Relaxed surfaces of Y3Pd20Si6 (Fm-3m)

Miller indices refer to the conventional cell with roughly a = 12.2 Å. A slab's termination, or an adsorbate's site, needn't be the most stable one. Unless it was free, the lattice is the bulk crystal's, which may come from another functional.

A (210) slab (80 Pd, 24 Si and 12 Y atoms), relaxed in r2SCAN with the first 44 atoms held:
116
Lattice="12.2174 0 0 -6.1087 13.6595 0 0 0 26.0295" pbc="T T F"
Si 0 11.11 11.008
Pd 0 2.836 11.337
Pd -3.995 11.769 11.337
Pd 3.995 11.769 11.337
Pd -2.114 7.25 11.441
Pd 2.114 7.25 11.441
Pd 4.692 8.829 11.451
Pd 7.525 8.829 11.451
Pd 4.692 1.9 11.649
Pd 7.525 1.9 11.649
Si 6.109 6.921 12.1
Pd 6.109 4.518 12.178
Y 0 0 12.282
Si 3.258 0 12.282
Si 8.959 0 12.282
Pd 0 9.141 12.387
Si 0 6.739 12.465
Pd -1.416 11.759 12.916
Pd 1.416 11.759 12.916
Pd -1.416 4.83 13.114
Pd 1.416 4.83 13.114
Pd 3.995 6.409 13.123
Pd 8.223 6.409 13.123
Pd 2.114 1.891 13.228
Pd 10.103 1.891 13.228
Pd 6.109 10.823 13.228
Si 6.109 2.55 13.557
Y -3.054 9.562 13.648
Y 3.054 9.562 13.648
Si 0 2.914 13.739
Pd 3.995 3.573 14.069
Pd 8.223 3.573 14.069
Pd 6.109 8.3 14.069
Pd 4.692 0.633 14.183
Pd 7.525 0.633 14.183
Pd -3.995 12.714 14.173
Pd 3.995 12.714 14.173
Pd -1.416 7.364 14.381
Pd 1.416 7.364 14.381
Si 0 12.385 14.832
Pd 0 9.982 14.91
Si 2.85 5.464 15.014
Y 6.109 5.464 15.014
Si 9.367 5.464 15.014
Pd 4.618 7.49 7.726
Pd 7.6 7.49 7.726
Pd -2.177 9.354 7.81
Pd 2.177 9.354 7.81
Pd 0 13.58 7.936
Pd 4.084 4.528 7.99
Pd 8.134 4.528 7.99
Si 0 5.156 8.188
Si 6.109 5.701 8.274
Y -3.033 12.234 8.46
Y 3.033 12.234 8.46
Pd 4.062 1.892 8.719
Pd 8.156 1.892 8.719
Pd -1.431 3.279 8.701
Pd 1.431 3.279 8.701
Pd -2.092 6.172 8.74
Pd 2.092 6.172 8.74
Pd 0 10.994 8.656
Pd 4.707 10.1 8.939
Pd 7.511 10.1 8.939
Pd 6.109 12.677 9.325
Si 0 1.431 9.352
Y 0 8.185 9.429
Si -3.278 8.186 9.516
Si 3.278 8.186 9.516
Si 6.109 1.35 9.714
Pd 6.109 3.699 9.673
Pd 4.698 6.281 10.234
Pd 7.519 6.281 10.234
Pd 2.136 0.883 10.283
Pd 10.082 0.883 10.283
Pd -1.4 13.046 10.42
Pd 1.4 13.046 10.42
Pd 0 5.357 10.556
Pd -2.101 10.06 10.551
Pd 2.101 10.06 10.551
Si 6.109 10.743 10.803
Y 3.055 4.067 10.881
Y 9.163 4.067 10.881
Pd 0 0.979 15.173
Si 6.109 12.253 15.202
Pd -1.419 3.592 15.636
Pd 1.419 3.592 15.636
Pd 4.701 10.339 15.786
Pd 7.517 10.339 15.786
Pd 3.974 7.329 15.946
Pd 8.244 7.329 15.946
Pd 6.109 2.57 15.99
Pd -2.134 11.965 15.99
Pd 2.134 11.965 15.99
Y 2.986 1.362 16.245
Y 9.231 1.362 16.245
Si 0 7.962 16.379
Si 6.109 8.456 16.458
Pd -2.071 9.144 16.72
Pd 2.071 9.144 16.72
Pd 6.109 0.004 16.752
Pd 3.935 4.366 16.875
Pd 8.283 4.366 16.875
Pd -1.441 6.121 16.909
Pd 1.441 6.121 16.909
Pd -4.713 12.85 17.096
Pd 4.713 12.85 17.096
Si 0 4.312 17.432
Pd 0 1.997 17.605
Y 0 10.923 17.62
Si 6.109 4.101 17.729
Si -3.384 10.942 17.744
Si 3.384 10.942 17.744
Pd 6.109 6.431 17.775
Pd 4.553 8.929 18.166
Pd 7.665 8.929 18.166

A (110) slab (60 Pd, 18 Si and 9 Y atoms), relaxed in r2SCAN with the first 29 atoms held:
87
Lattice="8.639 0 0 0 12.2174 0 0 0 26.9287" pbc="T T F"
Pd 4.32 6.109 11.97
Pd 1.495 2.114 12.135
Pd 7.144 2.114 12.135
Pd 1.495 10.103 12.135
Pd 7.144 10.103 12.135
Pd 0 4.692 12.643
Pd 0 7.525 12.643
Si 2.016 6.109 12.655
Si 6.623 6.109 12.655
Si 2.304 0 12.944
Si 6.335 0 12.944
Pd 4.32 1.416 12.956
Pd 4.32 10.801 12.956
Pd 2.825 3.995 13.464
Pd 5.814 3.995 13.464
Pd 2.825 8.223 13.464
Pd 5.814 8.223 13.464
Pd 0 0 13.629
Pd 2.316 1.416 14.959
Pd 6.323 1.416 14.959
Si 4.32 2.85 14.959
Y 0 3.054 14.959
Pd 1.33 6.109 14.959
Y 4.32 6.109 14.959
Pd 7.309 6.109 14.959
Y 0 9.163 14.959
Si 4.32 9.367 14.959
Pd 2.316 10.801 14.959
Pd 6.323 10.801 14.959
Pd 0 0 7.835
Pd 2.959 4.074 8.055
Pd 5.68 4.074 8.055
Pd 2.959 8.143 8.055
Pd 5.68 8.143 8.055
Si 2.369 0 8.327
Si 6.27 0 8.327
Pd 4.32 1.423 8.331
Pd 4.32 10.794 8.331
Pd 0 4.668 8.628
Si 1.945 6.109 8.605
Si 6.694 6.109 8.605
Pd 0 7.55 8.628
Pd 1.516 2.097 9.13
Pd 7.123 2.097 9.13
Pd 1.516 10.12 9.13
Pd 7.123 10.12 9.13
Pd 4.32 6.109 9.307
Y 0 0 10.629
Y 4.32 3.07 10.626
Si 0 3.268 10.614
Si 0 8.949 10.614
Y 4.32 9.147 10.626
Pd 2.985 0 10.655
Pd 5.654 0 10.655
Pd 1.997 4.695 10.663
Pd 6.642 4.695 10.663
Pd 1.997 7.523 10.663
Pd 6.642 7.523 10.663
Pd 0 0 16.333
Pd 2.804 3.958 16.453
Pd 5.835 3.958 16.453
Pd 2.804 8.26 16.453
Pd 5.835 8.26 16.453
Pd 4.32 1.417 16.928
Pd 4.32 10.801 16.928
Si 2.29 0 16.962
Si 6.349 0 16.962
Pd 0 4.697 17.218
Pd 0 7.52 17.218
Si 2.056 6.109 17.264
Si 6.583 6.109 17.264
Pd 1.529 2.111 17.99
Pd 7.11 2.111 17.99
Pd 1.529 10.107 17.99
Pd 7.11 10.107 17.99
Pd 4.32 6.109 18.173
Y 4.32 3.148 19.014
Y 4.32 9.07 19.014
Pd 2.975 0 19.177
Pd 5.664 0 19.177
Pd 1.971 4.688 19.198
Pd 6.668 4.688 19.198
Pd 1.971 7.529 19.198
Pd 6.668 7.529 19.198
Y 0 0 19.274
Si 0 3.37 19.312
Si 0 8.848 19.312

A (100) slab (40 Pd, 12 Si and 6 Y atoms), relaxed in r2SCAN with the first 25 atoms held:
58
Lattice="8.639 0 0 0 8.639 0 0 0 26.8199" pbc="T T F"
Pd 4.32 1.33 11.645
Si 2.016 2.016 11.645
Si 6.623 2.016 11.645
Pd 1.33 4.32 11.645
Y 4.32 4.32 11.645
Pd 7.309 4.32 11.645
Si 2.016 6.623 11.645
Si 6.623 6.623 11.645
Pd 4.32 7.309 11.645
Pd 2.003 0 13.061
Pd 6.636 0 13.061
Pd 0 2.003 13.061
Pd 0 6.636 13.061
Pd 2.825 2.825 13.759
Pd 5.814 2.825 13.759
Pd 2.825 5.814 13.759
Pd 5.814 5.814 13.759
Si 0 0 14.495
Y 4.32 0 14.699
Y 0 4.32 14.699
Si 4.32 4.32 14.903
Pd 1.495 1.495 15.639
Pd 7.144 1.495 15.639
Pd 1.495 7.144 15.639
Pd 7.144 7.144 15.639
Pd 1.428 1.428 7.692
Pd 7.211 1.428 7.692
Pd 1.428 7.211 7.692
Pd 7.211 7.211 7.692
Si 4.32 4.32 8.612
Y 4.32 0 8.718
Y 0 4.32 8.718
Si 0 0 8.79
Pd 2.798 2.798 9.486
Pd 5.841 2.798 9.486
Pd 2.798 5.841 9.486
Pd 5.841 5.841 9.486
Pd 2.014 0 10.231
Pd 6.625 0 10.231
Pd 0 2.014 10.231
Pd 0 6.625 10.231
Pd 4.32 2.309 16.286
Pd 2.309 4.32 16.286
Pd 6.33 4.32 16.286
Pd 4.32 6.33 16.286
Pd 2.962 0 17.68
Pd 5.678 0 17.68
Pd 0 2.962 17.68
Pd 0 5.678 17.68
Y 0 0 17.759
Si 2.311 2.311 17.788
Si 6.328 2.311 17.788
Si 2.311 6.328 17.788
Si 6.328 6.328 17.788
Pd 4.32 2.259 19.034
Pd 2.259 4.32 19.034
Pd 6.38 4.32 19.034
Pd 4.32 6.38 19.034

A (110) slab (60 Pd, 18 Si and 9 Y atoms), relaxed in r2SCAN:
87
Lattice="8.639 0 0 0 12.2174 0 0 0 27.9702" pbc="T T F"
Si 2.373 0 7.749
Si 6.266 0 7.749
Pd 4.32 1.406 7.735
Pd 4.32 10.812 7.735
Pd 0 0 8.273
Pd 2.675 3.939 8.379
Pd 5.964 3.939 8.379
Pd 2.675 8.278 8.379
Pd 5.964 8.278 8.379
Si 4.32 2.84 9.638
Y 4.32 6.109 9.566
Si 4.32 9.377 9.638
Pd 2.27 1.419 9.684
Pd 6.369 1.419 9.684
Y 0 3.158 9.721
Pd 1.364 6.109 9.678
Pd 7.275 6.109 9.678
Y 0 9.06 9.721
Pd 2.27 10.798 9.684
Pd 6.369 10.798 9.684
Pd 0 0 10.956
Pd 2.876 4 11.218
Pd 5.763 4 11.218
Pd 2.876 8.218 11.218
Pd 5.763 8.218 11.218
Si 2.291 0 11.698
Si 6.348 0 11.698
Pd 4.32 1.416 11.656
Pd 4.32 10.801 11.656
Si 2.009 6.109 11.946
Si 6.63 6.109 11.946
Pd 0 4.696 11.998
Pd 0 7.521 11.998
Pd 1.481 2.118 12.481
Pd 7.158 2.118 12.481
Pd 1.481 10.1 12.481
Pd 7.158 10.1 12.481
Pd 4.32 6.109 12.642
Y 0 0 13.985
Pd 2.995 0 13.985
Pd 5.644 0 13.985
Y 4.32 3.057 13.985
Si 0 3.26 13.985
Pd 2.006 4.696 13.985
Pd 6.633 4.696 13.985
Pd 2.006 7.522 13.985
Pd 6.633 7.522 13.985
Si 0 8.958 13.985
Y 4.32 9.161 13.985
Pd 4.32 6.109 15.328
Pd 1.481 2.118 15.489
Pd 7.158 2.118 15.489
Pd 1.481 10.1 15.489
Pd 7.158 10.1 15.489
Pd 0 4.696 15.972
Si 2.009 6.109 16.024
Si 6.63 6.109 16.024
Pd 0 7.521 15.972
Si 2.291 0 16.272
Si 6.348 0 16.272
Pd 4.32 1.416 16.314
Pd 4.32 10.801 16.314
Pd 2.876 4 16.752
Pd 5.763 4 16.752
Pd 2.876 8.218 16.752
Pd 5.763 8.218 16.752
Pd 0 0 17.014
Y 0 3.158 18.249
Y 0 9.06 18.249
Pd 2.27 1.419 18.286
Pd 6.369 1.419 18.286
Si 4.32 2.84 18.332
Pd 1.364 6.109 18.292
Pd 7.275 6.109 18.292
Si 4.32 9.377 18.332
Pd 2.27 10.798 18.286
Pd 6.369 10.798 18.286
Y 4.32 6.109 18.405
Pd 2.675 3.939 19.591
Pd 5.964 3.939 19.591
Pd 2.675 8.278 19.591
Pd 5.964 8.278 19.591
Pd 0 0 19.697
Si 2.373 0 20.221
Si 6.266 0 20.221
Pd 4.32 1.406 20.236
Pd 4.32 10.812 20.236

A (100) slab (40 Pd, 12 Si and 6 Y atoms), relaxed in r2SCAN:
58
Lattice="8.639 0 0 0 8.639 0 0 0 27.5174" pbc="T T F"
Y 4.32 0 8.112
Si 4.32 4.32 8.142
Pd 1.543 1.429 8.663
Pd 7.096 1.429 8.663
Pd 1.543 7.21 8.663
Pd 7.096 7.21 8.663
Pd 2.246 4.32 9.269
Pd 6.394 4.32 9.269
Pd 4.32 2.345 9.362
Pd 4.32 6.294 9.362
Y 0 0 10.653
Si 2.284 2.321 10.689
Si 6.355 2.321 10.689
Si 2.284 6.318 10.689
Si 6.355 6.318 10.689
Pd 2.991 0 10.818
Pd 5.648 0 10.818
Pd 0 2.994 10.785
Pd 0 5.645 10.785
Pd 4.32 2.317 12.139
Pd 2.322 4.32 12.123
Pd 6.317 4.32 12.123
Pd 4.32 6.322 12.139
Pd 1.48 1.508 12.815
Pd 7.159 1.508 12.815
Pd 1.48 7.131 12.815
Pd 7.159 7.131 12.815
Si 4.32 4.32 13.573
Y 4.32 0 13.765
Y 0 4.32 13.753
Si 0 0 13.944
Pd 2.839 2.812 14.702
Pd 5.8 2.812 14.702
Pd 2.839 5.827 14.702
Pd 5.8 5.827 14.702
Pd 1.997 0 15.394
Pd 6.642 0 15.394
Pd 0 2.003 15.378
Pd 0 6.636 15.378
Pd 4.32 1.326 16.732
Pd 1.329 4.32 16.699
Pd 7.31 4.32 16.699
Pd 4.32 7.313 16.732
Si 2.036 1.999 16.828
Si 6.603 1.999 16.828
Si 2.036 6.64 16.828
Si 6.603 6.64 16.828
Y 4.32 4.32 16.864
Pd 2.074 0 18.248
Pd 6.565 0 18.248
Pd 0 1.975 18.155
Pd 0 6.664 18.155
Pd 2.777 2.89 18.854
Pd 5.862 2.89 18.854
Pd 2.777 5.749 18.854
Pd 5.862 5.749 18.854
Si 0 0 19.375
Y 0 4.32 19.406
